Relaxed structures: P63mc ZnO(11-20) on Pnma LaInO3(110)

2 cells of ZnO(11-20) on 1 of LaInO3(110), with [1-100] along [001]; the film is strained by +2.2% and −2.5% in the plane and +0.0% along its normal. The learned potential PET-MAD placed the film on the substrate, for up to three pairs of terminations. DFT then relaxed up to 6 Å on each side of the interface, with the rest of the substrate held and the rest of the film rigid, and the same atoms of each slab alone.

The interface (16 In, 16 La, 104 O and 56 Zn atoms), relaxed in r2SCAN+rVV10:
192
Lattice="5.7234 0 0 0 10.1474 0 0 0 56" pbc="T T F"
O 0.668 5.764 7.436
La 2.809 5.466 7.859
O 3.663 7.589 7.932
O 4.089 3.306 8.044
In 5.558 7.076 8.714
In 2.741 2.126 8.921
O 1.356 0.714 9.239
O 1.981 3.936 9.735
La 2.848 8.905 9.696
O 4.513 5.686 10
O 1.663 6.863 10.014
La 5.44 3.558 10.051
O 5.189 8.66 10.117
O 4.035 1.358 10.425
In 0.092 0.33 11.053
In 2.763 5.366 11.177
O 1.777 9.391 11.817
O 0.679 2.157 12.02
La 0.077 7.258 12.065
O 3.948 3.884 12.265
O 1.099 5.121 12.461
O 3.492 6.892 12.536
La 2.974 1.727 12.604
O 4.627 9.796 12.828
In 0 3.621 13.521
In 2.862 8.694 13.521
O 1.121 7.602 14.187
O 2.208 0.373 14.506
La 2.772 5.474 14.467
O 4.603 2.17 14.683
O 1.741 3.333 14.768
O 5.069 5.13 14.945
La 5.634 0.028 14.983
O 3.982 8.048 15.264
In 2.862 1.882 15.929
In 0 6.955 15.929
O 1.741 5.863 16.595
La 0.089 3.735 16.875
O 0.654 8.781 16.914
O 3.982 0.431 17.091
O 1.121 1.594 17.176
O 3.516 3.391 17.353
La 2.951 8.437 17.391
O 4.603 6.309 17.672
In 0 0.143 18.337
In 2.862 5.217 18.337
O 1.121 4.124 19.003
La 2.772 1.997 19.284
O 2.208 7.042 19.322
O 4.603 8.839 19.499
O 1.741 10.002 19.584
O 5.069 1.652 19.761
La 5.634 6.698 19.799
O 3.982 4.57 20.08
In 0 3.478 20.745
In 2.862 8.551 20.745
O 1.761 2.4 21.442
O 0.625 5.29 21.697
La 0.089 0.288 21.756
O 3.951 7.097 21.857
O 1.097 8.289 21.926
La 2.929 4.95 22.159
O 3.484 10.056 22.306
O 4.67 2.693 22.484
In 5.673 6.856 23.046
In 2.893 1.737 23.202
O 1.101 0.812 23.974
O 2.384 3.557 24.1
O 4.618 5.309 24.169
O 1.68 6.477 24.188
La 2.729 8.556 24.232
O 5.08 8.53 24.356
La 0.073 3.26 24.573
O 4.236 1.591 25.493
In 2.906 5.099 25.477
In 5.554 0.037 25.626
O 3.544 6.976 26.082
La 0.115 6.851 26.246
O 1.336 8.958 26.236
O 0.938 4.647 26.268
Zn 3.498 2.186 27.296
O 3.579 4.194 27.413
O 1.605 1.655 27.478
O 3.971 9.406 27.499
Zn 2.048 9.947 27.76
Zn 3.264 7.585 27.876
Zn 1.754 4.68 28.041
O 1.624 6.651 28.124
O 4.477 1.774 29.051
Zn 0.702 2.186 29.119
Zn 4.501 4.774 29.096
O 4.524 6.777 29.197
Zn 4.71 9.97 29.209
O 0.867 9.377 29.286
O 0.594 4.138 29.436
Zn 0.615 7.444 29.536
Zn 3.584 2.31 30.732
O 1.693 1.74 30.811
O 3.542 4.291 30.777
O 3.67 9.329 30.789
Zn 1.655 4.824 30.939
Zn 3.563 7.34 30.851
Zn 1.797 9.935 30.915
O 1.701 6.792 31.016
O 4.531 1.758 32.398
Zn 0.72 2.277 32.436
Zn 4.528 4.804 32.413
Zn 4.56 9.933 32.446
O 0.679 4.244 32.521
O 4.548 6.791 32.457
Zn 0.673 7.402 32.547
O 0.725 9.373 32.465
O 1.71 1.742 34.071
Zn 3.595 2.298 34.071
O 3.591 4.278 34.069
Zn 1.703 4.836 34.069
O 1.71 6.815 34.071
Zn 3.595 7.372 34.071
O 3.591 9.351 34.069
Zn 1.703 9.909 34.069
O 4.571 1.742 35.687
Zn 0.733 2.298 35.687
O 0.73 4.278 35.685
Zn 4.564 4.836 35.685
O 4.571 6.815 35.687
Zn 0.733 7.372 35.687
O 0.73 9.351 35.685
Zn 4.564 9.909 35.685
O 1.71 1.742 37.303
Zn 3.595 2.298 37.303
O 3.591 4.278 37.301
Zn 1.703 4.836 37.301
O 1.71 6.815 37.303
Zn 3.595 7.372 37.303
O 3.591 9.351 37.301
Zn 1.703 9.909 37.301
O 4.571 1.742 38.919
Zn 0.733 2.298 38.919
O 0.73 4.278 38.917
Zn 4.564 4.836 38.917
O 4.571 6.815 38.919
Zn 0.733 7.372 38.919
O 0.73 9.351 38.917
Zn 4.564 9.909 38.917
O 1.71 1.742 40.535
Zn 3.595 2.298 40.535
O 3.591 4.278 40.533
Zn 1.703 4.836 40.533
O 1.71 6.815 40.535
Zn 3.595 7.372 40.535
O 3.591 9.351 40.533
Zn 1.703 9.909 40.533
O 0.73 4.278 42.149
Zn 4.564 4.836 42.149
O 0.73 9.351 42.149
Zn 4.564 9.909 42.149
O 4.571 1.742 42.151
Zn 0.733 2.298 42.151
O 4.571 6.815 42.151
Zn 0.733 7.372 42.151
O 1.71 1.742 43.767
Zn 3.595 2.298 43.767
O 3.591 4.278 43.765
Zn 1.703 4.836 43.765
O 1.71 6.815 43.767
Zn 3.595 7.372 43.767
O 3.591 9.351 43.765
Zn 1.703 9.909 43.765
O 4.557 1.75 45.388
Zn 0.718 2.309 45.355
O 0.743 4.286 45.386
Zn 4.582 4.846 45.352
O 4.557 6.824 45.388
Zn 0.718 7.383 45.355
O 0.743 9.36 45.386
Zn 4.582 9.92 45.352
O 1.69 1.736 46.982
Zn 3.561 2.302 47.039
O 3.61 4.272 46.979
Zn 1.739 4.839 47.038
O 1.69 6.81 46.982
Zn 3.561 7.375 47.039
O 3.61 9.346 46.979
Zn 1.739 9.913 47.038
Zn 0.518 2.426 48.359
Zn 4.785 4.963 48.351
Zn 0.518 7.5 48.359
Zn 4.785 10.037 48.351
O 4.529 1.72 48.605
O 0.772 4.258 48.606
O 4.529 6.794 48.605
O 0.772 9.332 48.606

The strained slab of P63mc ZnO(11-20) alone (56 O and 56 Zn atoms), relaxed in r2SCAN+rVV10:
112
Lattice="5.7234 0 0 0 10.1474 0 0 0 34.56" pbc="T T F"
O 1.659 1.71 6.787
O 3.625 4.245 6.788
O 1.66 6.782 6.787
O 3.626 9.319 6.788
Zn 3.373 2.412 7.039
Zn 1.913 4.951 7.041
Zn 3.373 7.486 7.039
Zn 1.914 10.025 7.041
O 4.546 1.724 8.414
Zn 0.695 2.288 8.356
O 0.74 4.26 8.415
Zn 4.591 4.826 8.355
O 4.546 6.797 8.415
Zn 0.695 7.362 8.356
O 0.74 9.333 8.414
Zn 4.591 9.9 8.354
O 1.69 1.734 10.005
Zn 3.575 2.293 10.044
O 3.596 4.271 10.005
Zn 1.711 4.83 10.043
O 1.69 6.807 10.005
Zn 3.575 7.367 10.044
O 3.596 9.345 10.005
Zn 1.711 9.903 10.043
O 4.568 1.726 11.634
Zn 0.726 2.284 11.623
O 0.719 4.263 11.633
Zn 4.559 4.822 11.621
O 4.567 6.8 11.634
Zn 0.726 7.357 11.623
O 0.719 9.336 11.632
Zn 4.559 9.895 11.621
O 1.702 1.729 13.238
Zn 3.587 2.286 13.238
O 3.584 4.265 13.236
Zn 1.695 4.823 13.236
O 1.702 6.803 13.238
Zn 3.587 7.359 13.238
O 3.584 9.339 13.236
Zn 1.695 9.896 13.236
O 4.564 1.729 14.854
Zn 0.726 2.286 14.854
O 0.722 4.265 14.852
Zn 4.557 4.823 14.852
O 4.564 6.803 14.854
Zn 0.726 7.359 14.854
O 0.722 9.339 14.852
Zn 4.557 9.896 14.852
O 1.702 1.729 16.47
Zn 3.587 2.286 16.47
O 3.584 4.265 16.468
Zn 1.695 4.823 16.468
O 1.702 6.803 16.47
Zn 3.587 7.359 16.47
O 3.584 9.339 16.468
Zn 1.695 9.896 16.468
O 4.564 1.729 18.086
Zn 0.726 2.286 18.086
O 0.722 4.265 18.084
Zn 4.557 4.823 18.084
O 4.564 6.803 18.086
Zn 0.726 7.359 18.086
O 0.722 9.339 18.084
Zn 4.557 9.896 18.084
O 1.702 1.729 19.702
Zn 3.587 2.286 19.702
O 3.584 4.265 19.7
Zn 1.695 4.823 19.7
O 1.702 6.803 19.702
Zn 3.587 7.359 19.702
O 3.584 9.339 19.7
Zn 1.695 9.896 19.7
O 4.564 1.729 21.318
Zn 0.726 2.286 21.318
O 0.722 4.265 21.316
Zn 4.557 4.823 21.316
O 4.564 6.803 21.318
Zn 0.726 7.359 21.318
O 0.722 9.339 21.316
Zn 4.557 9.896 21.316
O 1.702 1.729 22.934
Zn 3.587 2.286 22.934
O 3.584 4.265 22.932
Zn 1.695 4.823 22.932
O 1.702 6.803 22.934
Zn 3.587 7.359 22.934
O 3.584 9.339 22.932
Zn 1.695 9.896 22.932
Zn 0.711 2.296 24.522
Zn 4.574 4.834 24.519
Zn 0.711 7.37 24.522
Zn 4.574 9.907 24.519
O 4.55 1.737 24.555
O 0.736 4.273 24.554
O 4.55 6.811 24.555
O 0.736 9.347 24.554
O 1.682 1.724 26.149
O 3.602 4.259 26.146
O 1.682 6.797 26.149
O 3.602 9.333 26.146
Zn 3.553 2.289 26.206
Zn 1.732 4.826 26.205
Zn 3.553 7.363 26.206
Zn 1.732 9.9 26.205
Zn 0.511 2.413 27.526
Zn 4.777 4.95 27.518
Zn 0.511 7.487 27.526
Zn 4.777 10.024 27.518
O 4.521 1.708 27.772
O 0.765 4.245 27.773
O 4.521 6.781 27.772
O 0.765 9.319 27.773

The interface (16 In, 16 La, 104 O and 56 Zn atoms), relaxed in r2SCAN+rVV10:
192
Lattice="5.7234 0 0 0 10.1474 0 0 0 56" pbc="T T F"
La 5.609 0.498 7.305
O 0.737 8.513 7.477
O 3.375 0.249 7.579
O 4.89 2.654 7.912
In 2.994 2.065 8.638
In 0.007 7.11 8.68
O 1.124 0.946 9.217
La 2.651 9.033 9.442
O 2.217 3.757 9.523
O 4.752 5.682 9.726
O 1.713 6.885 9.893
La 5.673 3.448 9.964
O 4.955 8.644 9.969
O 3.942 1.289 10.372
In 2.879 5.358 10.813
In 5.693 0.265 11.011
O 1.721 9.359 11.611
O 0.633 2.089 11.942
La 0.08 7.17 11.918
O 4.004 3.936 12.05
O 1.165 5.04 12.173
O 3.497 6.851 12.341
La 2.934 1.807 12.433
O 4.604 9.766 12.723
In 0 3.621 13.331
In 2.862 8.694 13.331
O 1.121 7.602 13.997
O 2.208 0.373 14.316
La 2.772 5.474 14.277
O 4.603 2.17 14.493
O 1.741 3.333 14.578
La 5.634 0.028 14.793
O 5.069 5.13 14.755
O 3.982 8.048 15.074
In 2.862 1.882 15.739
In 0 6.955 15.739
O 1.741 5.863 16.405
La 0.089 3.735 16.686
O 0.654 8.781 16.724
O 3.982 0.431 16.901
O 1.121 1.594 16.986
O 3.516 3.391 17.163
La 2.951 8.437 17.201
O 4.603 6.309 17.482
In 0 0.143 18.147
In 2.862 5.217 18.147
O 1.121 4.124 18.813
La 2.772 1.997 19.094
O 2.208 7.042 19.132
O 4.603 8.839 19.309
O 1.741 10.002 19.394
O 5.069 1.652 19.571
La 5.634 6.698 19.61
O 3.982 4.57 19.89
In 0 3.478 20.556
In 2.862 8.551 20.556
O 1.681 2.327 21.185
La 0.117 0.251 21.497
O 0.672 5.306 21.593
O 4.029 7.161 21.762
O 1.139 8.263 21.834
O 3.527 10.108 21.849
La 2.974 5.006 22.098
O 4.581 2.885 22.27
In 2.871 1.745 22.825
In 0.072 6.836 23.075
O 1.256 0.543 23.681
La 2.887 8.77 23.82
O 2.144 3.378 24.003
O 4.617 5.373 24.037
O 1.957 6.543 24.151
La 5.579 3.244 24.394
O 4.158 0.967 24.45
O 5.07 8.249 24.515
In 0.147 9.909 25.422
In 3.184 5.715 25.537
La 2.712 1.753 26.077
O 2.252 9.428 26.084
O 3.656 3.899 26.229
O 0.391 1.731 26.251
O 3.62 6.796 27.417
Zn 3.409 8.82 27.493
O 5.304 9.404 27.584
O 0.23 4.497 27.767
Zn 5.424 6.296 27.887
Zn 5.565 1.202 28.018
Zn 4.166 3.793 28.067
O 3.785 1.872 28.179
Zn 2.707 6.383 29.229
Zn 0.709 8.932 29.156
O 0.833 6.974 29.279
O 2.639 9.343 29.283
Zn 1.073 3.812 29.351
O 2.916 4.45 29.424
O 0.931 1.838 29.479
Zn 2.748 1.139 29.588
O 5.71 4.38 30.949
Zn 5.634 6.348 30.937
O 3.736 6.899 30.861
Zn 3.691 8.863 30.892
O 5.576 9.445 30.894
Zn 5.614 1.272 31.041
Zn 3.822 3.818 31.033
O 3.759 1.846 31.105
Zn 2.791 6.388 32.535
O 0.884 6.914 32.545
Zn 0.844 8.886 32.517
O 2.751 9.405 32.549
Zn 2.751 1.229 32.643
O 0.907 1.852 32.606
Zn 0.925 3.832 32.577
O 2.795 4.417 32.592
Zn 5.647 1.282 34.182
O 3.762 1.839 34.182
Zn 3.755 3.819 34.18
O 5.644 4.377 34.179
Zn 5.647 6.356 34.182
O 3.762 6.913 34.182
Zn 3.755 8.893 34.18
O 5.644 9.45 34.179
Zn 2.785 1.282 35.798
O 0.9 1.839 35.798
Zn 0.893 3.819 35.796
O 2.782 4.377 35.795
Zn 2.785 6.356 35.798
O 0.9 6.913 35.798
Zn 0.893 8.893 35.796
O 2.782 9.45 35.795
Zn 5.647 1.282 37.414
O 3.762 1.839 37.414
Zn 3.755 3.819 37.412
O 5.644 4.377 37.411
Zn 5.647 6.356 37.414
O 3.762 6.913 37.414
Zn 3.755 8.893 37.412
O 5.644 9.45 37.411
Zn 2.785 1.282 39.03
O 0.9 1.839 39.03
Zn 0.893 3.819 39.028
O 2.782 4.377 39.028
Zn 2.785 6.356 39.03
O 0.9 6.913 39.03
Zn 0.893 8.893 39.028
O 2.782 9.45 39.028
Zn 5.647 1.282 40.646
O 3.762 1.839 40.646
Zn 3.755 3.819 40.644
O 5.644 4.377 40.644
Zn 5.647 6.356 40.646
O 3.762 6.913 40.646
Zn 3.755 8.893 40.644
O 5.644 9.45 40.644
Zn 2.785 1.282 42.262
O 0.9 1.839 42.262
Zn 0.893 3.819 42.26
O 2.782 4.377 42.259
Zn 2.785 6.356 42.262
O 0.9 6.913 42.262
Zn 0.893 8.893 42.26
O 2.782 9.45 42.259
Zn 5.647 1.282 43.878
O 3.762 1.839 43.878
Zn 3.755 3.819 43.876
O 5.644 4.377 43.876
Zn 5.647 6.356 43.878
O 3.762 6.913 43.878
Zn 3.755 8.893 43.876
O 5.644 9.45 43.876
Zn 2.771 1.272 45.465
O 0.886 1.831 45.499
Zn 0.911 3.808 45.463
O 2.795 4.369 45.497
Zn 2.771 6.346 45.465
O 0.886 6.905 45.499
Zn 0.911 8.882 45.463
O 2.795 9.443 45.497
Zn 5.613 1.279 47.15
O 3.742 1.845 47.093
Zn 3.791 3.815 47.149
O 5.662 4.383 47.09
Zn 5.613 6.353 47.15
O 3.742 6.918 47.093
Zn 3.791 8.889 47.149
O 5.662 9.456 47.09
Zn 2.57 1.155 48.47
Zn 1.113 3.692 48.462
Zn 2.57 6.229 48.47
Zn 1.113 8.765 48.462
O 0.858 1.861 48.716
O 2.825 4.397 48.717
O 0.858 6.934 48.716
O 2.825 9.47 48.717
